Relaxed structures: Ce(111) on TiN(110) (rock salt structure)

The metal film is strained to fit the substrate, and the learned potential PET-MAD placed it. DFT then relaxed the substrate's upper half and the film's two nearest planes, with the rest of the film rigid.

The strained film alone (44 Ce atoms), relaxed in r2SCAN+rVV10:
44
Lattice="0 8.4503 0 -11.9505 0 0 0 0 29.0751" pbc="T T F"
Ce -2.23 0.197 15.838
Ce -5.469 0.94 15.818
Ce -8.724 1.727 15.826
Ce -0.041 2.482 15.82
Ce -3.294 3.252 15.831
Ce -6.548 4.022 15.829
Ce -9.804 4.766 15.829
Ce -1.122 5.546 15.828
Ce -4.366 6.28 15.817
Ce -7.638 7.088 15.833
Ce -10.897 7.84 15.819
Ce -4.622 0.152 18.281
Ce -7.869 0.92 18.289
Ce -11.129 1.694 18.279
Ce -2.44 2.461 18.307
Ce -5.704 3.234 18.3
Ce -8.968 3.994 18.306
Ce -0.268 4.773 18.298
Ce -3.526 5.535 18.295
Ce -6.781 6.318 18.304
Ce -10.051 7.067 18.281
Ce -1.358 7.843 18.297
Ce -9.483 0.357 20.932
Ce -0.792 1.125 20.932
Ce -4.051 1.894 20.932
Ce -7.31 2.662 20.932
Ce -10.569 3.43 20.932
Ce -1.878 4.198 20.932
Ce -5.137 4.966 20.932
Ce -8.396 5.735 20.932
Ce -11.656 6.503 20.932
Ce -2.964 7.271 20.932
Ce -6.224 8.039 20.932
Ce -2.602 0.613 23.599
Ce -5.861 1.381 23.599
Ce -9.121 2.15 23.599
Ce -0.429 2.918 23.599
Ce -3.689 3.686 23.599
Ce -6.948 4.454 23.599
Ce -10.207 5.222 23.599
Ce -1.516 5.991 23.599
Ce -4.775 6.759 23.599
Ce -8.034 7.527 23.599
Ce -11.293 8.295 23.599

The substrate's slab alone (48 N and 48 Ti atoms), relaxed in r2SCAN+rVV10:
96
Lattice="0 8.4503 0 -11.9505 0 0 0 0 29.0751" pbc="T T F"
N -10.457 0.001 5.5
N -7.469 0.001 5.5
N -4.482 0.001 5.5
N -1.494 0.001 5.5
N -10.457 4.226 5.5
N -7.469 4.226 5.5
N -4.482 4.226 5.5
N -1.494 4.226 5.5
Ti -10.457 2.112 5.639
Ti -7.469 2.112 5.639
Ti -4.482 2.112 5.639
Ti -1.494 2.112 5.639
Ti -10.457 6.337 5.639
Ti -7.469 6.337 5.639
Ti -4.482 6.337 5.639
Ti -1.494 6.337 5.639
Ti -8.964 0 6.86
Ti -5.976 0 6.86
Ti -2.988 0 6.86
Ti -0.001 0 6.86
N -8.963 2.112 6.949
N -5.975 2.112 6.949
N -2.988 2.112 6.949
N 0 2.112 6.949
Ti -8.964 4.225 6.86
Ti -5.976 4.225 6.86
Ti -2.988 4.225 6.86
Ti -0.001 4.225 6.86
N -8.963 6.338 6.949
N -5.975 6.338 6.949
N -2.988 6.338 6.949
N 0 6.338 6.949
N -10.457 0 8.447
N -7.469 0 8.447
N -4.481 0 8.447
N -1.494 0 8.447
Ti -10.457 2.113 8.447
Ti -7.469 2.113 8.447
Ti -4.481 2.113 8.447
Ti -1.494 2.113 8.447
N -10.457 4.225 8.447
N -7.469 4.225 8.447
N -4.481 4.225 8.447
N -1.494 4.225 8.447
Ti -10.457 6.338 8.447
Ti -7.469 6.338 8.447
Ti -4.481 6.338 8.447
Ti -1.494 6.338 8.447
N -8.963 2.112 9.949
N -5.975 2.112 9.949
N -2.987 2.112 9.949
N 0 2.112 9.949
N -8.963 6.337 9.949
N -5.975 6.337 9.949
N -2.987 6.337 9.949
N 0 6.337 9.949
Ti -8.963 0 9.975
Ti -5.975 0 9.975
Ti -2.987 0 9.975
Ti 0 0 9.975
Ti -8.963 4.225 9.975
Ti -5.975 4.225 9.975
Ti -2.987 4.225 9.975
Ti 0 4.225 9.975
N -10.457 -0.001 11.459
N -7.469 -0.001 11.459
N -4.482 -0.001 11.459
N -1.494 -0.001 11.459
Ti -10.457 2.112 11.548
Ti -7.469 2.112 11.548
Ti -4.482 2.112 11.548
Ti -1.494 2.112 11.548
N -10.457 4.224 11.459
N -7.469 4.224 11.459
N -4.482 4.224 11.459
N -1.494 4.224 11.459
Ti -10.457 6.337 11.548
Ti -7.469 6.337 11.548
Ti -4.482 6.337 11.548
Ti -1.494 6.337 11.548
Ti -8.963 -0.001 12.772
Ti -5.975 -0.001 12.772
Ti -2.988 -0.001 12.772
Ti 0 -0.001 12.772
Ti -8.963 4.224 12.772
Ti -5.975 4.224 12.772
Ti -2.988 4.224 12.772
Ti 0 4.224 12.772
N -8.963 2.112 12.905
N -5.975 2.112 12.905
N -2.987 2.112 12.905
N 0 2.112 12.905
N -8.963 6.337 12.905
N -5.975 6.337 12.905
N -2.987 6.337 12.905
N 0 6.337 12.905

The strained film alone (44 Ce atoms), relaxed in r2SCAN+rVV10:
44
Lattice="0 8.4503 0 -11.9505 0 0 0 0 29.0751" pbc="T T F"
Ce -5.792 0.334 15.302
Ce -9.061 1.089 15.295
Ce -0.37 1.889 15.3
Ce -3.627 2.643 15.298
Ce -6.879 3.408 15.301
Ce -10.12 4.168 15.297
Ce -1.437 4.942 15.298
Ce -4.709 5.722 15.307
Ce -7.963 6.495 15.304
Ce -11.222 7.244 15.293
Ce -2.514 8 15.284
Ce -8.195 0.313 17.76
Ce -11.46 1.087 17.775
Ce -2.764 1.853 17.758
Ce -6.025 2.623 17.769
Ce -9.277 3.382 17.766
Ce -0.582 4.158 17.768
Ce -3.841 4.936 17.771
Ce -7.113 5.692 17.783
Ce -10.373 6.465 17.767
Ce -1.675 7.232 17.753
Ce -4.93 8.004 17.769
Ce -1.113 0.517 20.402
Ce -4.372 1.285 20.402
Ce -7.631 2.053 20.402
Ce -10.891 2.822 20.402
Ce -2.199 3.59 20.402
Ce -5.459 4.358 20.402
Ce -8.718 5.126 20.402
Ce -0.027 5.894 20.402
Ce -3.286 6.663 20.402
Ce -6.545 7.431 20.402
Ce -9.804 8.199 20.402
Ce -2.924 0.005 23.069
Ce -6.183 0.773 23.069
Ce -9.442 1.541 23.069
Ce -0.751 2.309 23.069
Ce -4.01 3.078 23.069
Ce -7.269 3.846 23.069
Ce -10.528 4.614 23.069
Ce -1.837 5.382 23.069
Ce -5.096 6.151 23.069
Ce -8.356 6.919 23.069
Ce -11.615 7.687 23.069
